Relaxed structures: amorphous SiO2/HfO2 with an oxide layer of 75% Ra and 25% Nd

Each slab has the added oxide between SiO2 below and HfO2 above. Learned potentials melted, quenched and relaxed it. DFT then relaxed only its middle, for up to 12 steps.

A slab (Hf24Nd2O105Ra6Si24), relaxed in r2SCAN:
161
Lattice="10.5 0 0 0 10.5 0 0 0 30" pbc="T T F"
O 8.038 7.598 5.338
O 1.297 8.131 5.424
O 9.515 9.741 5.361
O 1.614 5.299 5.541
O 1.598 0.231 5.588
O 8.597 4.931 5.724
O 2.584 2.646 5.838
O 6.602 9.758 5.817
Si 0.568 9.525 5.921
Si 8.099 9.102 5.968
O 4.185 0.449 6.299
O 0.085 3.268 6.336
Si 1.607 3.85 6.346
Si 8.619 6.443 6.302
Si 1.216 6.733 6.265
Si 2.69 1.112 6.421
O 10.165 6.702 6.704
Si 9.147 3.828 6.8
O 7.977 2.748 6.965
Si 5.559 10.349 6.957
O 0.426 9.484 7.548
O 2.138 6.81 7.6
O 8.351 9.051 7.58
O 6.371 1.012 7.704
O 7.773 6.522 7.675
O 2.039 4.202 7.864
O 2.243 1.185 7.99
O 9.152 0.88 8.165
Si 7.746 1.691 8.161
O 5.19 9.317 8.189
O 9.245 4.48 8.308
Si 9.56 9.828 8.335
Si 2.451 5.575 8.612
O 6.657 4.666 8.935
Si 8.066 5.465 8.855
O 4.051 5.562 8.858
Si 2.828 1.628 9.501
O 4.485 1.62 9.516
Si 5.439 5.64 9.651
Si 5.15 8.758 9.672
O 7.277 1.842 9.75
O 5.83 7.27 9.776
O 9.68 9.275 9.84
O 1.733 5.539 10.026
O 2.28 3.034 10.051
O 3.615 8.656 10.162
Si 5.83 1.185 10.322
O 8.451 5.986 10.312
O 2.379 0.46 10.525
O 5.911 10.016 10.493
Si 1.672 4.194 11.127
O 5.301 5.098 11.155
Si 2.733 9.546 11.238
O 0.028 4.683 11.397
Si 10.096 8.923 11.396
O 1.242 8.884 11.472
Si 9.427 5.826 11.588
O 5.824 1.774 11.821
O 9.871 7.347 11.892
O 2.845 4.833 12.131
O 1.245 2.895 12.234
Ra 9.238 1.991 12.294
O 9.331 9.899 12.391
Si 4.403 5.091 12.519
O 3.49 9.455 12.636
O 8.566 5.265 12.891
O 3.459 1.717 13.062
Si 5.008 2.167 13.208
O 5.04 3.807 13.371
O 4.513 6.429 13.396
Si 1.993 2.258 13.531
Ra 5.885 9.09 13.611
Ra 1.853 7.561 13.826
O 0.941 1.192 14.119
O 5.754 1.35 14.358
Si 9.077 5.011 14.421
O 2.31 3.444 14.609
O 10.485 5.748 14.752
O 9.45 3.468 14.866
O 7.994 5.439 15.545
O 0.359 8.734 15.655
Hf 0.946 4.045 15.909
Nd 10.268 0.383 16.018
Ra 4.763 5.773 15.994
O 5.718 8.331 16.242
Nd 9.448 7.254 16.621
O 8.331 1.716 16.74
O 2.072 5.433 16.715
Ra 5.18 1.627 16.919
O 1.056 2.257 16.888
Hf 8.351 3.621 16.925
O 6.404 4.142 17.356
O 8.29 9.141 17.356
O 10.116 4.585 17.485
Hf 6.473 8.485 18.04
O 0.51 0.006 18.249
O 5.423 6.663 18.486
O 7.981 6.776 18.548
O 0.274 7.271 18.477
O 5.885 10.346 18.545
O 3.032 0.129 18.641
O 2.714 3.555 18.633
Hf 1.597 5.584 18.722
O 2.787 7.222 18.692
Hf 1.611 1.706 18.774
O 8.131 3.511 19.013
Hf 6.761 5.215 19.102
Hf 1.473 8.9 19.113
Ra 8.544 0.406 19.436
O 0.057 2.308 19.845
O 5.188 1.94 19.981
O 5.267 8.638 20.144
Hf 4.398 10.482 20.112
O 0.12 5.48 20.188
Hf 4.169 6.996 20.175
Hf 9.28 7.311 20.2
Hf 3.921 3.438 20.277
Hf 9.553 3.903 20.338
O 5.236 5.042 20.365
O 0.078 8.824 20.445
O 2.698 5.354 20.57
O 2.64 1.826 20.684
O 8.025 5.388 20.747
O 7.89 8.617 20.655
O 2.799 8.877 20.672
O 3.86 0.068 22.319
O 9.111 0.067 22.323
O 3.858 3.568 22.321
O 9.11 3.567 22.325
O 3.861 7.068 22.318
O 9.112 7.066 22.323
O 1.332 0.067 22.512
O 6.582 0.068 22.516
O 1.33 3.568 22.516
O 6.58 3.566 22.515
O 1.331 7.068 22.515
O 6.584 7.066 22.515
Hf 2.446 1.819 22.802
Hf 7.698 1.818 22.808
Hf 2.446 5.319 22.802
Hf 7.697 5.316 22.806
Hf 2.448 8.818 22.8
Hf 7.699 8.817 22.805
Hf 5.111 0.066 23.905
Hf 10.363 0.066 23.906
Hf 5.109 3.565 23.906
Hf 10.361 3.567 23.909
Hf 5.111 7.066 23.902
Hf 10.361 7.067 23.908
O 1.008 1.816 24.329
O 3.815 1.819 24.277
O 6.257 1.816 24.332
O 9.067 1.819 24.283
O 1.008 5.318 24.33
O 3.814 5.322 24.276
O 6.255 5.315 24.328
O 9.065 5.319 24.282
O 1.009 8.818 24.328
O 3.816 8.82 24.275
O 6.257 8.816 24.328
O 9.066 8.82 24.28

A slab (Hf24Nd2O105Ra6Si24), relaxed in r2SCAN:
161
Lattice="10.5 0 0 0 10.5 0 0 0 30" pbc="T T F"
O 3.55 8.438 5.209
O 6.117 7.909 5.27
O 8.722 7.001 5.441
O 0.806 8.001 5.403
O 2.307 5.9 5.65
Si 2.321 7.546 5.831
O 5.354 0.035 5.868
O 6.654 5.325 5.911
Si 4.986 8.916 5.895
Si 7.18 6.887 6.001
O 6.625 2.439 6.272
Si 10.06 7.42 6.307
O 7.717 10.283 6.737
Si 6.469 0.862 6.793
O 0.992 3.598 6.844
Si 6.401 3.985 6.854
Si 1.484 5.181 6.898
O 0.138 6.085 7.068
O 4.889 4.062 7.423
O 2.421 7.739 7.446
O 9.618 8.591 7.359
O 7.299 7.582 7.487
O 4.834 8.659 7.502
Si 8.091 9.01 7.724
O 7.447 4.266 8.053
O 2.571 5.163 8.124
Si 1.266 2.675 8.179
O 0.709 1.144 8.291
Si 3.432 8.661 8.296
O 2.777 10.134 8.289
O 6.251 1.048 8.418
O 2.889 2.609 8.37
Si 3.678 4.028 8.49
Si 1.506 0.042 9.217
O 7.935 9.33 9.253
O 0.65 3.592 9.378
Si 7.89 4.118 9.575
O 0.819 6.373 9.639
O 0.74 9.146 9.586
O 8.007 2.521 9.842
O 3.067 8.008 9.77
Si 6.715 1.515 9.955
O 4.128 4.394 9.997
O 9.129 5.045 9.982
Si 1.453 7.768 10.133
Si 0.25 4.945 10.175
O 6.699 4.824 10.447
O 1.933 0.736 10.628
O 5.686 8.662 10.682
Si 7.27 9.185 10.715
O 5.608 2.444 10.752
O 7.07 0.316 10.996
Si 5.338 4.056 11.016
O 8.083 8.187 11.64
O 0.595 4.758 11.72
O 1.208 7.685 11.739
O 4.144 10.494 11.847
Si 4.822 9.012 12.018
Si 2.629 0.579 12.088
O 3.664 7.944 12.404
O 5.283 4.62 12.503
Nd 7.423 6.123 12.501
O 8.332 3.959 12.8
O 2.511 1.929 12.937
Si 2.15 8.266 12.891
O 1.883 9.896 12.965
O 5.88 8.807 13.231
Hf 10.067 4.516 13.362
O 9.32 6.262 13.794
Ra 6.013 2.325 14.131
O 1.956 7.854 14.422
Si 2.132 2.402 14.523
O 0.813 3.396 14.488
O 4.247 10.219 14.743
Si 5.681 9.45 14.781
O 6.93 10.426 14.973
O 3.42 3.15 15.098
Ra 4.108 5.722 15.292
Ra 9.051 8.755 15.267
O 1.78 1.051 15.355
Hf 2.365 9.639 15.519
O 5.64 8.153 15.753
O 6.192 4.068 16.056
O 7.97 6.327 16.786
O 0.906 9.151 16.798
O 3.446 8.978 17.027
Ra 0.137 5.087 17.442
O 7.634 8.877 17.569
Hf 6.651 4.83 17.772
O 4.71 5.785 17.838
Ra 3.904 2.146 17.865
Hf 5.332 8.503 17.857
Si 8.094 7.39 18.015
O 1.658 3.417 18.546
O 8.501 4.121 18.604
Hf 1.926 8.788 18.561
O 9.491 7.199 18.716
O 5.369 10.241 18.65
O 1.813 6.818 18.89
O 6.757 6.999 18.922
O 6.074 3.432 19.032
O 2.56 0.153 19.285
O 4.016 8.064 19.364
Hf 3.656 5.981 19.703
Ra 7.883 0.167 19.822
O 0.344 9.352 19.81
O 3.739 3.858 19.947
O 0.097 4.859 20.361
O 10.455 2.065 20.514
Hf 1.724 3.594 20.473
Hf 8.956 3.745 20.509
Hf 4.288 10.161 20.627
O 5.066 1.497 20.715
O 5.322 5.66 20.844
Nd 10.427 7.143 20.825
Hf 1.144 0.383 20.867
Hf 5.51 3.382 20.936
Hf 6.64 7.213 21
O 5.75 8.963 21.132
O 7.61 2.401 21.223
O 8.269 8.429 21.18
O 2.474 1.844 21.327
O 2.41 5.502 21.257
O 8.015 5.472 21.261
O 2.543 9.238 21.341
O 4.128 0.178 22.905
O 9.38 0.18 22.909
O 4.125 3.688 22.911
O 9.374 3.685 22.91
O 4.125 7.177 22.91
O 9.374 7.182 22.909
O 1.6 0.181 23.108
O 6.851 0.179 23.098
O 1.595 3.681 23.101
O 6.845 3.682 23.104
O 1.596 7.179 23.101
O 6.846 7.18 23.106
Hf 2.711 1.932 23.39
Hf 7.963 1.932 23.386
Hf 2.715 5.431 23.392
Hf 7.964 5.431 23.392
Hf 2.715 8.929 23.388
Hf 7.966 8.93 23.392
Hf 0.127 0.179 24.497
Hf 5.38 0.178 24.49
Hf 0.126 3.681 24.495
Hf 5.377 3.68 24.497
Hf 0.128 7.18 24.495
Hf 5.377 7.179 24.498
O 1.271 1.932 24.919
O 4.08 1.933 24.861
O 6.521 1.928 24.911
O 9.328 1.934 24.863
O 1.275 5.428 24.918
O 4.081 5.438 24.87
O 6.525 5.427 24.922
O 9.332 5.438 24.868
O 1.276 8.928 24.918
O 4.084 8.931 24.86
O 6.526 8.932 24.918
O 9.334 8.932 24.867

A slab (Hf24Nd2O105Ra6Si24), relaxed in r2SCAN:
161
Lattice="10.5 0 0 0 10.5 0 0 0 30" pbc="T T F"
O 10.174 3.996 5.29
O 0.719 6.55 5.358
O 10.313 9.225 5.451
O 7.575 3.194 5.592
O 9.475 1.37 5.681
O 2.319 4.42 5.668
O 6.128 1.006 5.768
O 4.923 3.544 5.943
Si 0.816 5 5.922
Si 9.132 2.937 5.998
Si 0.765 8.012 6.061
O 2.261 8.677 6.122
O 4.152 6.164 6.211
Si 10.264 0.127 6.335
Si 6.217 2.586 6.269
O 5.412 8.695 6.345
Si 3.755 4.588 6.441
O 3.888 0.28 6.521
O 1.303 0.606 6.551
Si 5.433 10.312 6.662
Si 2.505 10.096 6.924
Si 4.936 7.294 7.087
O 0.504 5.069 7.52
O 6.242 6.45 7.534
O 9.269 3.171 7.603
O 0.287 7.834 7.606
O 9.679 10.195 7.798
O 6.409 2.52 7.894
O 3.454 4.271 8.005
O 8.171 8.088 7.955
O 6.099 10.469 8.145
Si 9.75 4.507 8.388
O 4.032 7.667 8.391
Si 9.619 8.668 8.356
O 8.523 5.543 8.514
Si 7.463 6.754 8.527
O 2.544 9.824 8.516
Si 6.594 1.3 8.955
Si 3.407 4.542 9.567
O 2.256 5.717 9.776
O 10.418 8.84 9.759
Si 1.475 9.426 9.835
O 5.257 1.562 9.883
O 10.383 4.263 9.856
O 7.793 1.231 10.036
O 4.933 4.772 10.042
O 6.874 6.775 10.017
Si 3.94 8.126 9.989
O 4.734 9.486 10.36
O 2.506 3.513 10.53
O 2.407 8.261 10.46
Si 1.263 4.687 10.588
Si 5.745 5.934 10.832
O 1.326 0.135 10.872
Si 4.857 0.478 11.004
O 4.596 7.063 11.077
Si 7.547 1.25 11.698
O 3.563 0.934 11.768
O 6.147 0.441 12.012
O 1.025 4.989 12.129
O 6.437 5.32 12.133
O 7.389 2.792 12.194
Si 2.082 0.478 12.293
O 8.695 0.429 12.441
O 9.009 8.196 12.62
O 1.36 1.786 12.935
Si 7.275 4.197 13.032
Hf 2.135 3.571 13.216
O 2.306 9.782 13.319
Si 8.766 9.574 13.405
O 8.638 4.733 13.587
O 3.96 2.729 13.727
O 3.716 5.229 13.776
Nd 10.061 6.561 13.823
Ra 5.075 8.114 13.848
O 6.234 4.006 14.318
Si 4.602 4.015 14.445
O 7.446 9.506 14.4
O 9.928 9.779 14.54
O 1.343 4.25 14.796
O 1.539 7.22 15.077
Nd 1.745 9.499 15.543
O 8.877 7.129 15.612
Hf 2.679 5.736 15.707
Ra 5.397 1.081 15.832
O 4.184 4.033 16.001
O 4.042 9.379 15.988
O 4.314 6.804 16.061
Hf 8.635 9.029 16.194
Ra 10.38 2.002 16.561
O 2.654 1.569 16.703
O 7.984 0.474 16.949
O 10.454 9.528 17.037
Ra 7.417 5.337 17.11
O 6.825 8.426 17.134
O 2.061 4.924 17.416
Hf 4.807 8.207 17.53
Hf 3.193 3.118 17.745
O 5.305 2.789 18.054
O 9.364 3.659 18.347
O 9.75 6.457 18.637
O 5.308 10.047 18.64
O 5.148 6.492 18.664
Hf 7.276 10.497 18.733
O 1.276 2.888 18.776
O 3.276 8.471 18.939
Hf 0.521 5.066 18.968
Ra 0.508 8.877 19.462
O 8.417 9.214 19.478
O 7.418 1.651 19.793
O 3.49 3.061 19.761
O 1.97 6.128 19.899
Hf 5.586 2.974 20.025
O 7.278 4.187 20.106
O 2.33 0.456 20.189
Hf 8.888 3.01 20.208
Hf 3.873 6.455 20.235
Ra 7.482 6.884 20.293
Hf 4.044 9.952 20.271
Hf 1.776 2.287 20.589
O 10.341 1.51 20.817
O 10.383 4.395 20.814
O 5.035 1.134 20.883
O 4.893 4.822 20.895
O 4.875 8.152 20.94
O 3.605 2.918 22.512
O 8.855 2.92 22.517
O 3.596 6.404 22.515
O 8.846 6.404 22.517
O 3.603 9.908 22.514
O 8.855 9.908 22.515
O 0.879 2.91 22.707
O 6.13 2.913 22.709
O 0.873 6.406 22.711
O 6.122 6.412 22.716
O 0.879 9.904 22.703
O 6.125 9.909 22.71
Hf 5.015 1.162 22.998
Hf 10.266 1.157 22.997
Hf 5.009 4.66 23.002
Hf 10.256 4.657 23.002
Hf 5.009 8.159 23.002
Hf 10.261 8.155 22.999
Hf 2.346 2.909 24.095
Hf 7.597 2.912 24.099
Hf 2.341 6.404 24.099
Hf 7.593 6.41 24.102
Hf 2.345 9.905 24.094
Hf 7.595 9.909 24.096
O 1.198 1.155 24.522
O 3.637 1.161 24.463
O 6.449 1.161 24.525
O 8.889 1.161 24.463
O 1.191 4.656 24.528
O 3.633 4.658 24.473
O 6.442 4.66 24.531
O 8.883 4.66 24.478
O 1.194 8.158 24.527
O 3.634 8.157 24.47
O 6.444 8.164 24.532
O 8.886 8.157 24.468

A slab (Hf24Nd2O105Ra6Si24), relaxed in r2SCAN:
161
Lattice="10.5 0 0 0 10.5 0 0 0 30" pbc="T T F"
O 3.506 0.895 5.165
O 6.03 0.002 5.292
O 0.724 1.404 5.316
O 8.492 1.073 5.393
O 3.828 8.836 5.604
Si 4.524 10.298 5.828
Si 2.151 1.126 6.048
Si 7.138 0.727 6.238
Si 9.848 1.529 6.173
O 7.426 4.479 6.221
O 1.508 7.546 6.166
O 4.62 3.964 6.277
O 1.972 4.996 6.374
O 9.909 5.659 6.456
O 9.697 3.078 6.579
Si 2.565 8.672 6.648
O 6.497 2.115 6.809
Si 0.924 6.165 6.84
O 1.912 10.171 6.77
O 2.488 2.455 6.944
Si 6.124 3.7 6.88
Si 3.104 3.962 6.945
Si 8.919 4.444 6.927
O 7.571 10.186 7.422
O 4.598 0.019 7.466
O 9.974 0.565 7.486
O 3.237 8.404 8.123
Si 8.942 10.105 8.304
O 6.092 4.233 8.424
O 3.309 4.565 8.41
O 0.801 6.593 8.409
O 8.658 4.427 8.546
O 9.435 8.549 8.538
Si 4.135 9.627 8.751
Si 10.412 7.567 9.331
O 5.464 8.893 9.302
Si 7.359 4.112 9.438
Si 3.573 5.202 9.89
O 4.587 6.475 9.883
O 8.703 10.458 9.888
O 3.485 10.421 9.99
O 7.593 2.734 10.219
O 1.004 8.415 10.173
O 9.399 6.768 10.311
Si 5.328 7.79 10.47
O 7.236 5.235 10.552
O 2.139 5.65 10.578
O 4.216 4.18 10.986
O 6.828 7.617 11.011
Si 7.998 6.535 11.082
Si 8.746 10.322 11.548
O 4.36 8.467 11.616
Si 3.642 9.948 11.551
Si 0.972 8.773 11.748
Si 7.89 2.517 11.813
O 9.006 1.376 11.984
Si 1.685 5.827 12.123
O 10.053 9.435 12.056
O 2.156 9.793 12.159
O 4.495 0.46 12.417
O 6.438 2.243 12.434
O 7.512 9.816 12.396
O 0.385 4.958 12.525
O 1.318 7.368 12.535
O 8.54 3.781 12.572
Si 4.253 4.362 12.619
O 8.471 6.308 12.616
O 2.948 5.317 13.02
Si 9.4 5.018 13.145
Si 5.145 1.705 13.244
O 5.551 5.056 13.227
O 4.035 2.897 13.265
Hf 7.013 5.564 14.539
Nd 6.629 9.605 14.55
O 5.566 1.191 14.671
O 9.133 5.185 14.697
O 6.374 7.342 14.773
Ra 3.64 7.308 15.098
O 6.74 4.644 16.16
O 2.236 9.133 16.271
O 7.795 9.639 16.334
O 3.354 5.422 16.785
O 5.119 9.51 16.836
Ra 10.254 9.375 16.956
Ra 5.563 2.303 17.149
O 9.746 1.622 17.335
O 3.152 1.389 17.44
Ra 1.374 3.418 17.441
Hf 3.333 9.92 17.635
O 5.814 6.968 17.799
Hf 6.779 8.77 17.937
O 8.436 7.603 18.134
Nd 7.617 5.447 18.216
Hf 4.128 5.995 18.443
O 6.925 0.345 18.816
O 3.329 7.892 18.791
Hf 8.686 1.393 18.898
O 5.5 4.478 19.018
O 7.856 3.218 19.315
O 9.869 4.949 19.41
O 2.768 4.737 19.453
O 9.553 10.027 19.47
O 2.661 10.194 19.569
O 6.309 8.719 19.991
O 10.439 1.921 20.306
O 6.985 6.057 20.573
O 5.481 1.883 20.668
Ra 9.62 7.324 20.692
Hf 2.917 8.613 20.707
Hf 6.218 3.771 20.765
Hf 6.461 0.147 20.926
Hf 9.697 3.719 20.856
Ra 2.822 1.835 21.027
O 4.238 6.852 21.029
O 1.66 7.073 20.991
O 8.111 1.293 21.107
Hf 9.815 0.156 21.307
Hf 2.674 5.412 21.283
Hf 6.029 7.439 21.492
O 1.041 9.634 21.737
O 7.997 4.069 21.827
O 1.029 4.2 21.752
O 4.455 4.244 21.768
O 4.633 9.448 21.753
O 8.043 9.365 21.833
O 2.771 0.394 23.426
O 6.275 0.395 23.428
O 9.776 0.396 23.422
O 2.762 5.646 23.419
O 6.267 5.645 23.415
O 9.777 5.645 23.419
O 2.774 3.118 23.619
O 6.278 3.12 23.616
O 9.777 3.119 23.621
O 2.77 8.37 23.62
O 6.271 8.369 23.611
O 9.77 8.37 23.614
Hf 1.025 4.236 23.907
Hf 4.524 4.235 23.901
Hf 8.028 4.234 23.903
Hf 1.02 9.487 23.907
Hf 4.522 9.487 23.91
Hf 8.022 9.487 23.906
Hf 2.776 1.649 25.01
Hf 9.776 1.648 25.01
Hf 6.277 1.652 25.01
Hf 2.768 6.897 25.004
Hf 6.269 6.899 24.999
Hf 9.77 6.901 25.004
O 1.023 0.356 25.382
O 4.525 0.357 25.383
O 8.029 0.356 25.38
O 1.027 2.799 25.437
O 4.528 2.799 25.43
O 8.026 2.799 25.437
O 1.021 5.607 25.381
O 4.517 5.606 25.369
O 8.021 5.609 25.37
O 1.017 8.049 25.434
O 4.522 8.046 25.432
O 8.018 8.049 25.431

A slab (Hf24Nd2O105Ra6Si24), relaxed in r2SCAN:
161
Lattice="10.5 0 0 0 10.5 0 0 0 30" pbc="T T F"
O 4.682 3.587 5.337
O 3.889 1.062 5.421
O 7.399 4.626 5.449
O 5.248 6.187 5.414
O 4.439 8.883 5.511
O 2.062 2.992 5.774
Si 5.783 4.693 5.832
O 0.279 1.008 5.853
O 9.86 3.636 6.025
Si 3.622 2.554 6.06
O 8.658 9.953 6.11
O 9.553 6.292 6.183
Si 5.192 7.603 6.209
Si 4.602 10.347 6.218
Si 0.587 2.57 6.346
Si 8.778 4.847 6.349
O 6.201 0.14 6.386
O 6.732 8.081 6.486
O 0.325 8.695 6.62
Si 10.162 10.208 6.651
Si 7.301 9.563 6.888
Si 10.303 7.266 7.274
O 5.727 4.439 7.425
O 4.367 7.405 7.579
O 3.867 2.398 7.68
O 4.069 10.345 7.763
O 8.222 4.952 7.896
O 1.017 6.368 7.89
O 0.714 2.523 7.961
O 10.142 0.188 8.205
O 9.318 7.638 8.518
O 7.586 9.566 8.491
Si 6.739 4.906 8.582
Si 4.22 1.172 8.705
Si 10.347 1.604 8.972
Si 4.479 6.776 9.053
O 5.901 6.075 9.28
Si 1.681 7.003 9.273
O 1.777 8.685 9.334
O 3.075 6.143 9.389
O 5.557 1.552 9.479
O 9.064 2.377 9.47
Si 8.493 8.631 9.533
O 3.194 0.514 9.897
O 7.022 3.946 9.857
O 4.693 8.131 9.962
O 0.779 0.979 10.127
Si 1.792 10.18 10.158
O 0.868 6.424 10.525
O 7.333 8.018 10.543
Si 8.158 3.078 10.634
O 9.59 9.171 10.609
Si 5.853 8.573 10.976
Si 5.878 1.311 11.078
O 5.918 10.164 11.223
O 7.375 1.853 11.372
O 9.008 3.902 11.697
O 1.441 9.692 11.701
O 4.806 1.822 12.105
Si 1.31 6.474 12.091
Si 10.369 9.136 12.081
O 2.88 6.896 12.217
O 5.323 8.078 12.43
O 0.279 7.623 12.637
O 1.01 5.156 12.917
Nd 3.876 10.397 13.08
Si 4.154 7.155 13.251
O 9.531 9.669 13.295
Hf 10.081 3.806 13.46
O 10.204 1.796 13.604
O 4.965 5.869 13.658
O 2.336 1.311 13.795
Ra 7.607 6.522 13.839
O 3.602 8.162 14.38
Si 1.027 1.762 14.575
Ra 3.734 3.777 14.561
O 5.152 0.265 14.728
O 8.743 4.288 14.677
Ra 7.949 0.85 14.827
O 1.029 3.344 14.988
Ra 0.866 8.427 15.384
O 0.829 0.794 15.885
O 9.277 7.023 15.876
O 5.91 2.645 16.002
O 6.521 7.354 16.195
Hf 4.975 1.09 16.548
O 3.427 5.596 16.614
O 3.078 1.893 16.698
Nd 4.416 7.89 16.85
O 2.856 9.829 16.908
O 6.532 10.181 16.934
O 9.536 9.528 17.018
Si 2.038 0.718 17.055
Hf 8.155 7.972 17.141
Ra 10.286 4.726 17.413
Ra 6.478 4.623 17.769
O 1.151 0.849 18.452
Hf 3.078 5.17 18.549
O 8.435 6.494 18.482
O 1.527 6.579 18.498
O 5.159 1.303 18.615
O 4.705 6.479 18.652
O 8.356 1.135 18.752
O 1.787 3.611 18.788
Hf 9.845 10.217 18.89
Hf 6.557 10.365 18.943
O 5.327 8.86 19.048
O 4.432 3.819 19.134
O 8.078 8.985 19.163
O 9.948 3.295 19.866
O 10.38 8.584 19.913
Hf 1.264 2.272 20.104
O 6.841 3.361 20.086
Hf 4.983 2.404 20.314
Hf 1.428 7.345 20.325
Hf 8.562 7.3 20.32
Hf 4.713 7.474 20.364
O 3.003 8.496 20.352
Hf 8.41 2.295 20.465
O 10.175 0.821 20.67
O 3.106 1.654 20.692
O 3.109 5.916 20.653
O 10.139 6.128 20.741
O 6.675 6.659 20.739
O 6.61 0.818 20.758
O 1.39 4.177 22.293
O 4.888 4.177 22.292
O 8.384 4.179 22.295
O 1.399 9.428 22.289
O 4.9 9.427 22.293
O 8.395 9.429 22.29
O 1.392 1.457 22.483
O 4.893 1.455 22.489
O 8.392 1.459 22.486
O 1.393 6.706 22.487
O 4.895 6.706 22.489
O 8.394 6.707 22.488
Hf 3.142 0.343 22.773
Hf 6.643 0.342 22.776
Hf 10.142 0.344 22.768
Hf 3.143 5.593 22.773
Hf 6.642 5.592 22.777
Hf 10.142 5.593 22.775
Hf 1.389 2.928 23.876
Hf 4.889 2.93 23.878
Hf 8.389 2.929 23.879
Hf 1.396 8.181 23.875
Hf 4.897 8.18 23.879
Hf 8.396 8.18 23.876
O 3.138 4.228 24.25
O 10.135 4.224 24.249
O 3.147 9.479 24.25
O 10.145 9.476 24.242
O 3.137 1.785 24.298
O 6.641 1.782 24.303
O 10.142 1.781 24.299
O 6.633 4.225 24.253
O 3.145 7.036 24.298
O 6.647 7.032 24.304
O 10.146 7.034 24.303
O 6.648 9.476 24.252

A slab (Hf24Nd2O105Ra6Si24), relaxed in r2SCAN:
161
Lattice="10.5 0 0 0 10.5 0 0 0 30" pbc="T T F"
O 6.337 0.711 5.346
O 6.951 3.549 5.276
O 4.456 2.57 5.647
O 8.089 6.135 5.602
O 9.718 8.455 5.659
Si 6.037 2.273 5.788
O 7.079 8.586 5.828
O 1.895 8.942 5.811
O 0.237 0.528 5.953
Si 7.242 4.876 6.249
Si 8.378 7.651 6.194
O 2.039 2.406 6.284
O 3.613 6.975 6.338
Si 0.393 9.435 6.252
O 4.548 9.423 6.318
Si 6.135 9.835 6.268
O 5.799 5.492 6.642
Si 3.227 8.515 6.665
O 9.952 2.892 6.774
Si 0.662 1.818 6.859
Si 3.451 2.865 6.903
O 3.433 4.455 7.185
Si 4.321 5.8 7.208
O 6.229 2.314 7.385
O 8.01 4.345 7.593
O 8.595 7.397 7.782
O 6.647 10.227 7.765
O 0.296 9.447 7.865
Si 8.977 3.139 8.057
O 2.76 8.645 8.239
O 3.767 2.085 8.32
Si 6.831 1.205 8.386
O 0.946 1.65 8.47
O 8.358 1.677 8.488
O 4.397 6.359 8.705
Si 1.286 8.733 8.927
O 0.512 7.299 9.104
Si 9.383 7.431 9.194
O 9.905 3.634 9.28
O 5.959 1.407 9.712
Si 4.342 1.476 9.807
Si 0.621 2.665 9.754
O 9.021 8.904 9.802
O 1.851 3.647 10.17
Si 4.007 6.634 10.244
O 9.033 6.391 10.403
O 1.369 9.321 10.391
O 3.96 10.488 10.413
O 2.475 6.952 10.65
O 4.245 5.12 10.82
O 4.808 7.926 10.846
O 3.967 2.531 10.985
O 0.068 1.918 11.094
Si 3.164 3.929 11.127
O 8.126 0.397 11.259
Si 8.844 9.431 11.305
Si 1.709 8.136 11.473
Si 4.291 9.351 11.601
Si 9.502 1.05 12.009
Si 9.377 6.824 11.967
O 0.417 7.42 12.13
O 10.142 10.03 12.133
O 8.354 8.147 12.183
O 2.812 8.939 12.368
O 2.591 4.358 12.572
O 5.246 9.714 12.791
O 9.021 5.744 13.04
O 9.089 1.71 13.357
Ra 6.412 6.483 13.589
Ra 0.111 3.744 13.711
O 3.738 6.708 13.738
Si 3.189 5.21 13.924
O 4.427 4.182 14.297
Ra 6.888 0.375 14.526
O 1.922 5.226 14.893
Nd 3.04 8.805 15.108
O 6.786 3.112 15.176
O 7.147 8.051 15.532
Si 5.376 3.743 15.611
O 1.29 10.023 15.882
O 4.591 10.155 16.027
O 0.335 2.563 16.119
O 5.578 5.193 16.333
O 4.495 2.643 16.468
Ra 9.645 7.946 16.807
Hf 0.629 0.966 17.112
O 3.214 7.518 17.065
Ra 8.526 3.823 17.18
Nd 5.859 7.4 17.216
Ra 2.49 4.488 17.257
O 9.151 0.38 17.384
Hf 4.377 0.857 17.581
O 2.495 1.499 17.991
O 7.92 6.327 18.043
O 0.329 5.853 18.179
O 6.156 1.526 18.276
O 1.04 9.228 18.694
O 4.232 9.438 18.656
O 6.89 9.236 18.759
Hf 7.863 0.477 18.907
O 0.373 2.311 18.951
Hf 2.74 8.055 18.956
O 5.677 6.037 19.162
O 2.666 5.988 19.494
O 7.971 2.485 19.572
O 4.184 1.149 19.947
Hf 2.403 2.14 19.976
Hf 7.703 6.122 19.955
O 4.024 3.649 20.057
Hf 0.523 5.866 20.085
O 9.43 7.474 20.113
Hf 5.787 2.448 20.23
O 9.262 4.672 20.236
O 9.327 0.379 20.313
Hf 5.493 9.254 20.306
Hf 10.476 9.205 20.393
Hf 9.766 2.655 20.5
Hf 4.419 5.67 20.53
O 4.096 7.78 20.552
O 6.577 0.56 20.825
O 1.28 3.91 20.792
O 1.395 7.722 20.821
O 1.48 0.647 20.883
O 6.522 4.318 20.865
O 6.756 7.696 20.904
O 0.131 2.391 22.465
O 5.38 2.392 22.471
O 0.131 5.892 22.466
O 5.381 5.891 22.472
O 0.132 9.391 22.467
O 5.382 9.39 22.471
O 2.659 2.386 22.667
O 7.907 2.386 22.667
O 2.659 5.887 22.665
O 7.907 5.887 22.666
O 2.66 9.387 22.663
O 7.909 9.386 22.667
Hf 1.546 4.136 22.95
Hf 1.546 7.636 22.949
Hf 1.547 0.636 22.95
Hf 6.796 0.635 22.956
Hf 6.795 4.137 22.955
Hf 6.795 7.636 22.955
Hf 4.132 2.385 24.056
Hf 9.384 2.386 24.051
Hf 4.131 5.886 24.055
Hf 9.383 5.886 24.052
Hf 4.131 9.385 24.054
Hf 9.384 9.384 24.053
O 0.178 0.64 24.423
O 5.427 0.638 24.428
O 0.178 4.138 24.422
O 5.427 4.138 24.429
O 0.179 7.639 24.424
O 5.427 7.639 24.429
O 2.987 0.636 24.478
O 8.239 0.636 24.479
O 2.986 4.137 24.477
O 8.238 4.137 24.477
O 2.986 7.636 24.477
O 8.238 7.635 24.48
